Relaxed surfaces of HfY4N5 (C2/m)

Miller indices refer to the conventional cell with roughly a = 11.3 Å, b = 3.4 Å, c = 8.3 Å, beta = 119.5°. A slab's termination, or an adsorbate's site, needn't be the most stable one. Unless it was free, the lattice is the bulk crystal's, which may come from another functional.

A (31-2) slab (4 Hf, 20 N and 16 Y atoms), relaxed in RPBE:
40
Lattice="7.6674 0 0 0.0066 7.6739 0 0 0 22.7743" pbc="T T F"
N 3.843 3.842 7.748
N 2.158 0.713 7.793
Y 4.659 1.521 7.774
N 6.946 2.151 7.779
Y 1.533 3.018 7.764
Y 6.145 4.676 7.782
N 0.725 5.535 7.785
Y 3.024 6.151 7.799
N 5.476 6.944 7.922
Hf 0.012 0.002 7.993
N 4.639 1.435 10.127
N 1.547 3.081 10.121
N 6.119 4.717 10.125
N 7.607 7.66 10.094
Y 2.335 0.769 10.197
Y 6.905 2.328 10.182
Y 3.849 3.85 10.152
Y 0.797 5.371 10.2
N 3.183 6.172 10.223
Hf 5.347 6.905 10.17
Y 0.006 0.021 12.575
N 2.352 0.675 12.649
Y 4.622 1.541 12.622
Y 1.566 3.063 12.593
N 3.831 3.956 12.647
Y 6.135 4.623 12.578
Hf 3.13 6.16 12.604
N 5.294 6.893 12.551
N 6.924 2.31 12.653
N 0.87 5.405 12.681
Hf 0.791 5.389 14.781
N 3.001 6.121 14.853
Y 2.326 0.716 14.992
N 4.628 1.55 15.026
Y 6.938 2.373 15.01
N 1.524 3.24 14.995
Y 3.811 3.871 15.001
N 6.312 4.678 14.981
Y 5.453 6.915 14.975
N 0.085 7.531 14.989

A (31-2) slab with H added as an adsorbate (1 H, 4 Hf, 20 N and 16 Y atoms), relaxed in RPBE with the first 20 atoms held:
41
Lattice="7.6674 0 0 0.0066 7.6739 0 0 0 22.7743" pbc="T T F"
N 2.158 0.713 6.543
Y 4.659 1.521 6.524
N 6.946 2.151 6.529
Y 1.533 3.018 6.514
N 3.843 3.842 6.498
Y 6.145 4.676 6.532
N 0.725 5.535 6.535
Y 3.024 6.151 6.549
Hf 0.012 0.002 6.743
N 5.476 6.944 6.672
N 7.607 7.66 8.844
Y 2.335 0.769 8.947
N 4.639 1.435 8.877
Y 6.905 2.328 8.932
N 1.547 3.081 8.871
Y 3.849 3.85 8.902
N 6.119 4.717 8.875
Y 0.797 5.371 8.95
Hf 5.347 6.905 8.92
N 3.183 6.172 8.973
Y 7.657 0.019 11.337
Y 6.12 4.621 11.336
N 5.28 6.882 11.258
N 2.347 0.699 11.399
Y 4.625 1.535 11.419
N 6.924 2.292 11.41
Y 1.588 3.063 11.35
N 3.84 3.967 11.387
N 0.872 5.407 11.4
Hf 3.156 6.147 11.373
Hf 0.793 5.385 13.503
N 2.948 6.145 13.493
N 6.411 4.657 13.621
N 1.548 3.24 13.745
N 0.079 7.519 13.742
Y 2.332 0.716 13.751
N 4.634 1.545 13.798
Y 6.944 2.372 13.769
Y 3.817 3.932 13.926
Y 5.449 6.827 13.964
H 4.601 5.421 15.519

A (31-2) slab with H added as an adsorbate (1 H, 4 Hf, 20 N and 16 Y atoms), relaxed in RPBE with the first 20 atoms held:
41
Lattice="7.6674 0 0 0.0066 7.6739 0 0 0 22.7743" pbc="T T F"
N 2.158 0.713 6.543
Y 4.659 1.521 6.524
N 6.946 2.151 6.529
Y 1.533 3.018 6.514
N 3.843 3.842 6.498
Y 6.145 4.676 6.532
N 0.725 5.535 6.535
Y 3.024 6.151 6.549
Hf 0.012 0.002 6.743
N 5.476 6.944 6.672
N 7.607 7.66 8.844
Y 2.335 0.769 8.947
N 4.639 1.435 8.877
Y 6.905 2.328 8.932
N 1.547 3.081 8.871
Y 3.849 3.85 8.902
N 6.119 4.717 8.875
Y 0.797 5.371 8.95
Hf 5.347 6.905 8.92
N 3.183 6.172 8.973
Y 6.144 4.63 11.341
N 5.31 6.898 11.279
Y 0.027 7.673 11.341
N 2.343 0.668 11.398
Y 4.616 1.545 11.37
N 6.913 2.316 11.404
Y 1.551 3.092 11.367
N 3.827 3.953 11.409
N 0.906 5.418 11.396
Hf 3.073 6.137 11.403
N 3.115 6.154 13.539
N 1.533 3.146 13.708
N 6.328 4.687 13.736
Y 5.413 6.928 13.728
N 0.059 7.545 13.701
Y 2.316 0.719 13.77
N 4.619 1.556 13.761
Y 6.932 2.351 13.767
Y 3.764 3.868 13.796
Hf 0.703 5.399 13.769
H 1.174 5.467 15.65
